Relaxed surfaces of SiAs3B4 (P-43m)

Miller indices refer to the conventional cell with roughly a = 4.8 Å. A slab's termination, or an adsorbate's site, needn't be the most stable one. Unless it was free, the lattice is the bulk crystal's, which may come from another functional.

A (111) slab (12 As, 16 B and 4 Si atoms), relaxed in r2SCAN with the first 16 atoms held:
32
Lattice="6.728 0 0 3.364 5.8267 0 0 0 22.8306" pbc="T T F"
B 1.701 0.982 9.718
B 5.027 0.982 9.718
B 3.364 3.862 9.718
B 6.728 3.884 9.687
Si 3.364 1.942 10.397
As 6.728 1.942 10.397
As 5.046 4.856 10.397
As 8.41 4.856 10.397
B 3.364 1.942 12.433
B 6.728 1.92 12.465
B 5.027 4.867 12.465
B 8.429 4.867 12.465
Si 0 0 13.144
As 3.364 0 13.144
As 1.682 2.913 13.144
As 5.046 2.913 13.144
B 0 0 7.191
B 5.068 2.926 7.254
B 8.388 2.926 7.254
B 6.728 5.801 7.254
As 1.687 0.974 7.549
As 5.041 0.974 7.549
As 3.364 3.879 7.549
Si 6.728 3.884 7.531
B 3.364 0.01 15.252
B 1.691 2.908 15.252
B 5.037 2.908 15.252
B 0 0 15.352
Si 6.728 3.884 15.505
As 1.678 0.969 15.854
As 5.05 0.969 15.854
As 3.364 3.889 15.854

A (100) slab (9 As, 12 B and 3 Si atoms), relaxed in r2SCAN with the first 8 atoms held:
24
Lattice="4.7574 0 0 0 4.7574 0 0 0 26.9767" pbc="T T F"
Si 0 0 11.697
As 2.379 2.379 11.697
B 1.176 1.176 12.873
B 3.582 3.582 12.873
As 2.379 0 14.076
As 0 2.379 14.076
B 3.582 1.176 15.279
B 1.176 3.582 15.279
As 2.168 2.596 6.782
Si 0.477 4.288 7.335
B 1.229 1.216 8.066
B 3.551 3.536 8.065
As 2.455 0.005 9.312
As 4.755 2.311 9.312
B 1.179 3.587 10.497
B 3.575 1.191 10.557
Si 0.004 0.004 16.408
As 2.391 2.391 16.425
B 3.566 3.567 17.56
B 1.133 1.133 17.806
As 2.754 0.175 18.813
As 0.174 2.754 18.813
B 4.551 0.952 19.466
B 0.951 4.552 19.465

A (211) slab (18 As, 24 B and 6 Si atoms), relaxed in r2SCAN with the first 16 atoms held:
48
Lattice="6.728 0 0 0 8.2401 0 0 0 24.5959" pbc="T T F"
As 0 0 10.847
Si 3.364 0 10.847
B 3.364 2.036 10.847
B 0 2.068 10.824
As 1.682 2.747 11.818
As 5.046 2.747 11.818
B 1.663 4.815 11.829
B 5.065 4.815 11.829
Si 0 5.493 12.789
As 3.364 5.493 12.789
B 0 7.53 12.789
B 3.364 7.561 12.767
As 1.682 0 13.76
As 5.046 0 13.76
B 1.701 2.068 13.771
B 5.027 2.068 13.771
As 0.325 5.424 6.8
Si 2.828 5.52 6.992
B 3.328 7.357 7.24
B 0.062 7.318 7.295
As 5.047 8.169 7.838
As 1.697 0.049 7.885
B 5.08 1.893 8.261
B 1.653 1.98 8.303
B 3.352 4.844 8.831
As 3.379 2.77 8.879
Si 6.711 2.823 8.853
B 0.008 4.829 8.864
As 5.045 5.496 9.831
As 1.664 5.488 9.893
B 1.701 7.544 9.946
B 5.022 7.549 9.933
Si 3.364 2.788 14.593
B 0.002 4.841 14.741
B 3.366 4.806 14.729
As 0 2.76 14.751
As 1.678 5.55 15.707
As 5.053 5.551 15.707
B 1.674 7.608 15.749
B 5.053 7.608 15.749
Si 0 0.228 16.381
As 3.364 0.041 16.65
B 0.001 2.159 16.822
B 3.365 1.895 17.205
B 2.516 4.49 17.193
B 4.216 4.49 17.193
As 1.69 2.818 17.827
As 5.04 2.817 17.829

A (221) slab (21 As, 28 B and 7 Si atoms), relaxed in r2SCAN with the first 20 atoms held:
56
Lattice="6.728 0 0 3.364 10.0921 0 0 0 24.6072" pbc="T T F"
As 1.682 0.561 10.531
As 5.046 0.561 10.531
B 5.027 6.741 10.932
B 8.429 6.741 10.932
Si 3.364 7.849 11.324
As 6.728 7.849 11.324
B 3.364 3.918 11.697
B 6.728 3.905 11.734
As 1.682 5.046 12.117
As 5.046 5.046 12.117
B 1.663 1.134 12.518
B 5.065 1.134 12.518
As 3.364 2.243 12.91
Si 6.728 2.243 12.91
B 3.364 8.404 13.283
B 6.728 8.391 13.32
As 5.046 9.531 13.703
As 8.41 9.531 13.703
B 5.065 5.62 14.104
B 8.391 5.62 14.104
As 1.682 1.866 7.206
As 5.046 1.866 7.206
B 3.364 0.749 7.362
B 6.728 0.761 7.361
Si 6.728 8.995 8.029
B 5.073 7.969 8.087
B 8.383 7.969 8.087
As 3.364 8.98 8.092
B 3.364 5.055 8.913
B 6.728 5.084 8.87
As 5.037 6.134 8.859
As 8.419 6.134 8.859
B 1.703 2.248 9.333
B 5.025 2.248 9.333
Si 3.364 3.283 9.738
As 6.728 3.301 9.742
B 6.728 9.528 10.132
B 3.364 9.528 10.225
As 3.364 6.7 14.436
Si 6.728 6.73 14.469
B 6.728 2.703 14.9
B 3.364 2.765 14.94
As 1.66 3.872 15.253
As 5.068 3.872 15.253
Si 3.364 0.949 15.74
B 5.021 10.061 15.755
B 8.435 10.061 15.755
As 6.728 1.114 16.223
B 3.364 7.254 16.466
B 6.728 7.225 16.674
As 5.057 8.308 16.819
As 8.4 8.308 16.819
B 1.596 4.738 17.084
B 5.132 4.738 17.084
Si 3.364 5.464 17.353
As 6.728 5.498 18.008
